Relaxed surfaces of Mg5Ga3 (I4/mcm)

Miller indices refer to the conventional cell with roughly a = 10.7 Å, c = 5.6 Å. A slab's termination, or an adsorbate's site, needn't be the most stable one. Unless it was free, the lattice is the bulk crystal's, which may come from another functional.

A (101) slab (18 Ga and 30 Mg atoms), relaxed in r2SCAN:
48
Lattice="8.0455 0 0 0.958 7.9883 0 0 0 28.3379" pbc="T T F"
Mg 3.927 0.371 7.543
Mg 6.012 5.31 7.822
Ga 1.322 1.086 8.015
Mg 2.876 3.486 8.002
Ga 0.72 5.193 8.09
Mg 7.789 7.948 8.263
Ga 5.419 2.454 8.411
Mg 2.956 6.464 8.961
Mg 7.914 2.955 9.57
Ga 5.441 7.089 10.138
Mg 3.018 1.532 10.432
Mg 4.987 4.347 10.391
Ga 0.457 0.337 10.492
Mg 7.908 5.88 10.767
Ga 2.117 4.226 10.861
Mg 5.907 1.254 11.31
Mg 3.056 6.672 12.148
Ga 6.747 3.698 12.571
Mg 0.973 2.018 12.805
Mg 3.972 3.594 12.917
Ga 8.52 7.576 12.9
Mg 5.928 6.39 13.138
Ga 3.538 0.826 13.335
Mg 0.982 4.901 13.801
Mg 6.105 1.387 14.537
Ga 3.549 5.462 15.002
Mg 2.117 7.886 15.2
Mg 3.116 2.695 15.42
Ga 7.571 6.7 15.437
Mg 6.115 4.271 15.533
Ga 0.34 2.591 15.767
Mg 4.989 7.605 16.19
Mg 1.18 5.034 17.028
Ga 4.971 2.062 17.477
Mg 7.225 0.409 17.571
Ga 6.631 5.952 17.846
Mg 2.101 1.941 17.947
Mg 4.07 4.757 17.906
Ga 2.605 7.188 18.2
Mg 7.219 3.333 18.768
Mg 5.09 7.813 19.377
Ga 1.668 3.835 19.927
Mg 8.302 6.328 20.074
Ga 6.367 1.095 20.248
Mg 4.211 2.802 20.336
Ga 5.765 5.202 20.323
Mg 1.075 0.979 20.516
Mg 3.16 5.917 20.795

A (001) slab (24 Ga and 40 Mg atoms), relaxed in r2SCAN:
64
Lattice="10.6792 0 0 0 10.6792 0 0 0 25.4247" pbc="T T F"
Mg 0 5.34 7.016
Ga 0 0 7.399
Ga 8.924 3.585 8.405
Ga 1.755 7.095 8.405
Mg 0.774 2.422 8.584
Mg 3.003 4.622 8.639
Mg 7.676 6.058 8.639
Mg 9.906 8.257 8.584
Mg 8.312 0.811 8.75
Mg 2.367 9.868 8.75
Mg 6.2 3.017 8.855
Mg 4.479 7.662 8.855
Ga 3.491 1.929 8.968
Ga 7.188 8.75 8.968
Mg 5.34 0 9.71
Mg 0 5.34 9.857
Ga 0 0 10.023
Ga 5.34 5.34 10.025
Ga 1.752 3.582 11.214
Ga 8.927 7.097 11.214
Mg 9.826 2.39 11.296
Mg 0.854 8.289 11.296
Mg 2.39 0.837 11.449
Mg 7.684 4.51 11.357
Mg 2.996 6.169 11.357
Mg 8.289 9.842 11.449
Ga 7.08 1.744 11.462
Mg 4.513 3.007 11.5
Mg 6.166 7.672 11.5
Ga 3.599 8.935 11.462
Ga 0 0 12.638
Mg 5.34 0 12.703
Mg 0 5.34 12.722
Ga 5.34 5.34 12.787
Mg 0.827 2.333 13.925
Mg 9.852 8.347 13.925
Ga 8.938 3.595 13.963
Mg 2.95 4.502 13.976
Mg 7.73 6.177 13.976
Ga 1.741 7.084 13.963
Mg 8.335 0.829 14.067
Mg 6.193 2.949 14.128
Mg 4.486 7.73 14.128
Mg 2.344 9.85 14.067
Ga 3.587 1.758 14.211
Ga 7.092 8.921 14.211
Ga 0 0 15.399
Ga 5.34 5.34 15.402
Mg 5.34 0 15.568
Mg 0 5.34 15.715
Ga 1.848 3.41 16.456
Ga 8.831 7.269 16.456
Mg 9.818 2.322 16.57
Mg 0.861 8.357 16.57
Mg 7.707 4.529 16.674
Mg 2.972 6.15 16.674
Mg 2.336 0.718 16.785
Mg 4.566 2.917 16.84
Mg 6.113 7.762 16.84
Mg 8.343 9.961 16.785
Ga 7.094 1.755 17.02
Ga 3.585 8.924 17.02
Ga 5.34 5.34 18.026
Mg 5.34 0 18.409

A (112) slab (24 Ga and 40 Mg atoms), relaxed in r2SCAN:
64
Lattice="8.0455 0 0 0 15.1027 0 0 0 25.4836" pbc="T T F"
Mg 6.23 11.327 7.263
Mg 1.093 9.859 7.525
Mg 1.093 12.795 7.525
Ga 3.45 11.327 7.568
Mg 3.914 8.717 8.361
Mg 3.914 13.937 8.361
Ga 1.406 0.086 8.87
Ga 1.406 7.465 8.87
Ga 5.186 1.059 9.31
Ga 5.186 6.492 9.31
Mg 6.879 8.656 9.351
Mg 6.879 13.998 9.351
Ga 7.762 11.327 9.653
Mg 7.832 2.194 9.846
Mg 7.832 5.358 9.846
Mg 4.932 3.776 9.958
Mg 4.979 11.327 9.953
Mg 1.944 9.809 10.559
Mg 1.944 12.845 10.559
Ga 1.867 3.776 10.847
Mg 2.944 1.166 10.972
Mg 2.944 6.385 10.972
Ga 4.516 8.81 11.33
Ga 4.516 13.844 11.33
Ga 0.415 0.011 11.446
Ga 0.415 7.54 11.446
Mg 5.84 1.074 12.102
Mg 5.84 6.477 12.102
Mg 7.057 9.805 12.306
Mg 7.057 12.849 12.306
Ga 6.749 3.776 12.372
Mg 4.114 11.327 12.726
Mg 3.932 3.776 12.757
Ga 1.297 11.327 13.112
Mg 0.988 2.253 13.177
Mg 0.988 5.298 13.177
Mg 2.205 8.626 13.381
Mg 2.205 14.028 13.381
Ga 7.63 7.563 14.038
Ga 7.63 15.091 14.038
Ga 3.529 1.259 14.154
Ga 3.529 6.293 14.154
Mg 5.102 8.717 14.511
Mg 5.102 13.937 14.511
Ga 6.179 11.327 14.636
Mg 6.101 2.258 14.924
Mg 6.101 5.294 14.924
Mg 3.067 3.776 15.531
Mg 3.114 11.327 15.526
Mg 0.214 9.745 15.638
Mg 0.214 12.909 15.638
Ga 0.284 3.776 15.831
Mg 1.166 1.105 16.133
Mg 1.166 6.447 16.133
Ga 2.859 8.61 16.173
Ga 2.859 14.044 16.173
Ga 6.64 7.638 16.614
Ga 6.64 15.016 16.614
Mg 4.131 1.166 17.123
Mg 4.131 6.386 17.123
Ga 4.596 3.776 17.916
Mg 6.952 2.308 17.958
Mg 6.952 5.243 17.958
Mg 1.815 3.776 18.221

A (211) slab (18 Ga and 30 Mg atoms), relaxed in r2SCAN:
48
Lattice="8.0455 0 0 -2.8739 10.8687 0 0 0 25.1438" pbc="T T F"
Mg 1.123 4.133 7.31
Ga 3.328 5.582 7.479
Mg 4.209 2.718 7.926
Ga -1.435 8.273 8.047
Ga 6.938 2.923 8.12
Mg 5.988 5.521 8.407
Mg 1.078 7.056 8.492
Mg 0.206 10.376 8.815
Mg 4.005 7.719 9.21
Mg 5.989 0.415 9.43
Mg 1.02 1.869 9.465
Ga -2.448 9.967 9.66
Mg 3.06 4.376 9.983
Ga 0.213 4.823 10.081
Ga 3.566 1.757 10.638
Ga 1.75 8.944 10.652
Mg 6.002 3.278 10.796
Mg -0.941 7.697 10.85
Ga 4.805 6.091 11.452
Ga 7.574 0.938 11.656
Mg 2.011 6.277 11.737
Mg -0.765 10.667 11.987
Mg 4.208 9.061 12.087
Mg 1.133 3.178 12.402
Mg 4.997 0.57 12.742
Mg -0.952 5.556 13.057
Mg 4.021 3.949 13.157
Mg 1.245 8.34 13.407
Ga 6.601 2.81 13.488
Ga -1.549 8.526 13.691
Mg 0.128 0.471 14.348
Mg 4.197 6.92 14.293
Ga 2.563 1.991 14.506
Ga 1.505 5.673 14.492
Ga 3.043 9.794 15.062
Mg 0.196 10.241 15.161
Ga 5.704 4.65 15.484
Mg 5.109 1.879 15.679
Mg 0.14 3.333 15.714
Mg -0.749 6.898 15.934
Mg 3.05 4.241 16.328
Mg 2.177 7.561 16.651
Mg 5.314 9.096 16.737
Ga 7.237 0.826 17.024
Ga 4.69 6.344 17.097
Mg 1.92 1.03 17.217
Ga -0.073 9.034 17.664
Mg 2.133 10.484 17.834

A (111) slab (30 Ga and 50 Mg atoms), relaxed in r2SCAN:
80
Lattice="12.0364 0 0 -2.5613 11.7607 0 0 0 25.5032" pbc="T T F"
Ga 8.806 1.465 7.69
Mg 11.505 1.935 8.006
Mg -0.147 5.037 7.976
Mg 8.029 6.002 7.967
Mg 10.144 8.521 8.014
Ga 2.061 3.206 8.075
Mg 2.696 6.094 8.104
Ga 4.038 1.492 8.198
Ga 5.328 5.451 8.193
Mg 4.207 11.42 8.177
Ga -1.907 11.291 8.274
Mg 6.59 2.987 8.629
Ga 9.448 3.765 8.746
Mg 0.654 10.465 8.821
Mg 7.348 10.723 8.809
Mg 5.485 8.23 8.887
Ga 0.494 7.587 8.989
Ga 8.073 8.111 9.877
Mg 3.944 3.67 10.164
Mg 10.273 6.208 10.202
Mg 1.975 1.299 10.265
Mg 2.683 8.848 10.31
Ga 11.353 0.573 10.55
Mg 8.569 1.473 10.499
Ga 4.121 6.423 10.488
Mg 5.303 0.514 10.586
Mg 6.767 5.594 10.761
Mg -1.908 9.897 10.799
Ga 4.968 10.536 10.797
Mg -0.589 3.317 10.983
Mg 1.421 5.683 10.98
Ga 6.192 2.972 11.771
Ga 0.529 10.96 11.816
Mg 5.56 8.136 12.215
Mg 7.419 10.544 12.287
Mg 0.132 8.206 12.351
Mg 8.729 4.018 12.534
Mg 8.884 7.395 12.511
Ga 1.819 3.391 12.617
Ga 2.818 7.426 12.719
Ga 10.114 1.549 12.784
Ga -0.924 5.585 12.887
Mg 4.048 1.581 12.992
Mg 4.203 4.958 12.97
Mg 0.764 0.77 13.152
Mg 2.952 10.193 13.216
Mg 7.372 0.839 13.288
Ga 6.74 6.004 13.733
Ga 9.842 9.776 13.687
Mg -0.525 3.292 14.523
Mg 1.485 5.659 14.52
Mg 6.165 3.381 14.742
Ga 5.403 10.2 14.707
Mg 0.243 10.839 14.704
Mg 7.629 8.461 14.917
Ga 8.811 2.553 15.016
Mg 4.363 7.502 15.004
Ga 1.579 8.403 14.953
Mg 10.249 0.127 15.193
Mg -1.079 7.677 15.238
Mg 2.659 2.768 15.301
Mg 8.988 5.306 15.34
Ga 4.859 0.865 15.627
Ga 0.402 1.388 16.514
Mg 7.447 0.745 16.616
Mg 3.023 10.013 16.694
Mg 9.716 10.272 16.683
Ga 3.484 5.211 16.758
Mg 6.342 5.989 16.875
Ga 0.241 9.445 17.229
Ga 7.604 3.524 17.31
Ga 8.894 7.484 17.305
Mg 6.163 9.317 17.326
Mg 10.236 2.881 17.399
Ga -1.166 5.77 17.428
Mg 2.788 0.455 17.489
Mg 4.903 2.973 17.537
Mg 1.042 3.939 17.527
Mg 1.427 7.041 17.497
Ga 4.126 7.511 17.813

A (321) slab (24 Ga and 40 Mg atoms), relaxed in r2SCAN with the first 30 atoms held:
64
Lattice="8.0455 0 0 3.2557 15.0586 0 0 0 23.8559" pbc="T T F"
Mg 3.065 4.148 9.968
Ga 4.693 11.677 9.968
Mg 7.137 7.493 10.132
Mg 6.316 14.011 10.08
Mg 1.008 1.444 10.176
Ga 8.294 4.531 10.19
Mg 7.274 10.68 10.631
Mg 9.199 14.928 10.612
Mg 6.08 3.057 11.111
Ga 4.923 6.018 11.052
Mg 4.164 9.106 11.067
Mg 10.157 11.597 11.162
Mg 2.107 6.402 11.275
Ga 3.735 13.931 11.275
Ga 3.544 1.772 11.469
Ga 7.757 13.287 12.387
Ga 7.567 1.127 12.581
Mg 9.194 8.656 12.581
Mg 1.145 3.461 12.693
Mg 5.221 12.001 12.745
Mg 7.137 5.953 12.789
Ga 6.378 9.04 12.804
Mg 2.103 0.13 13.244
Mg 4.027 4.378 13.225
Mg 4.164 7.566 13.724
Ga 3.007 10.527 13.666
Mg 10.294 13.615 13.68
Mg 4.985 1.047 13.776
Ga 6.609 3.382 13.888
Mg 8.236 10.911 13.888
Ga 3.286 4.641 7.286
Ga 6.562 7.275 7.313
Mg 1.097 2.949 7.54
Mg 8.326 14.531 7.487
Ga 2.278 0.052 7.592
Mg 8.176 9.545 7.65
Mg 6.155 12.162 7.663
Mg 9.082 6.202 8.006
Mg 3.027 10.458 8.17
Mg 6.034 4.63 8.307
Ga 5.553 9.426 8.327
Ga 6.813 1.655 8.408
Mg 4.048 2.035 8.368
Mg 3.244 13.777 8.464
Mg 3.986 7.093 8.561
Ga 8.851 12.14 8.617
Ga 9.704 8.64 9.754
Ga 1.597 6.418 14.102
Ga 2.45 2.919 15.239
Mg 7.315 7.966 15.294
Mg 8.057 1.282 15.392
Ga 4.488 13.403 15.448
Ga 5.748 5.632 15.529
Mg 5.268 10.429 15.549
Mg 7.253 13.023 15.487
Mg 8.274 4.601 15.685
Mg 2.219 8.856 15.85
Mg 5.146 2.897 16.193
Mg 3.126 5.514 16.206
Mg 10.204 12.11 16.316
Ga 9.023 15.007 16.264
Mg 2.975 0.528 16.369
Ga 4.739 7.783 16.543
Ga 8.015 10.417 16.57

A (411) slab (30 Ga and 50 Mg atoms), relaxed in r2SCAN:
80
Lattice="11.2422 0 0 0.9588 11.9981 0 0 0 25.1192" pbc="T T F"
Ga 7.685 7.06 7.275
Mg 8.037 0.747 7.393
Mg 2.842 8.546 7.418
Mg 1.053 3.856 7.719
Mg 5.174 5.81 7.702
Ga 11.304 9.622 7.756
Mg 5.622 11.409 7.781
Ga 2.973 1.719 7.88
Mg 8.135 4.411 7.932
Ga 5.77 8.581 7.999
Mg 2.092 11.654 8.028
Ga 10.095 2.341 8.144
Mg 8.461 9.66 8.139
Mg 5.675 2.382 8.284
Ga 2.319 6.126 8.391
Mg 10.498 6.959 8.443
Ga 3.935 9.896 9.528
Mg 3.555 3.785 9.639
Mg 10.569 11.575 9.656
Ga 6.575 0.127 9.764
Ga 10.167 4.494 9.934
Ga 6.148 4.608 10.124
Mg 7.692 6.999 10.112
Mg 0.754 2.052 10.198
Mg 1.392 8.517 10.155
Mg 8.297 2.359 10.312
Mg 4.252 7.18 10.298
Mg 3.496 0.532 10.45
Ga 9.659 9.033 10.646
Mg 6.453 9.784 10.815
Ga 1.88 11.275 10.834
Mg 1.526 5.254 10.89
Mg 5.581 2.315 11.818
Mg 10.573 6.647 11.863
Ga 10.206 0.786 12.061
Ga 2.488 3.022 12.246
Mg 7.865 4.922 12.383
Mg 3.68 9.724 12.441
Mg 8.635 11.405 12.355
Ga 6.041 7.522 12.47
Ga 2.047 7.375 12.649
Mg 4.408 5.172 12.678
Mg 11.465 9.975 12.736
Mg 10.695 3.491 12.764
Ga 5.6 11.874 12.874
Ga 8.165 2.113 13.058
Mg 1.548 0.584 13.301
Mg 8.757 8.249 13.256
Mg 6.562 9.642 14.229
Ga 6.208 3.621 14.285
Mg 1.634 5.112 14.304
Ga 9.671 5.864 14.474
Mg 3.633 2.366 14.669
Mg 10.074 0.539 14.808
Mg 3.836 7.716 14.821
Mg 6.375 0.846 14.921
Mg 6.696 6.38 14.964
Mg 11.638 7.898 15.007
Ga 1.94 10.289 14.995
Ga 9.163 10.402 15.185
Ga 0.554 2.771 15.355
Mg 8.761 3.321 15.463
Mg 4.532 11.111 15.48
Ga 4.153 5 15.591
Mg 8.832 7.937 16.676
Ga 5.768 8.771 16.728
Mg 1.453 0.516 16.835
Ga 8.276 0.557 16.975
Mg 10.869 5.236 16.98
Mg 5.995 3.243 17.091
Ga 2.317 6.315 17.12
Ga 4.156 1.179 17.239
Mg 11.195 10.485 17.187
Mg 2.466 3.487 17.338
Ga 8.025 5.274 17.364
Mg 2.914 9.086 17.418
Mg 7.035 11.04 17.4
Mg 10.334 2.151 17.726
Mg 5.245 6.35 17.701
Ga 11.645 7.836 17.844
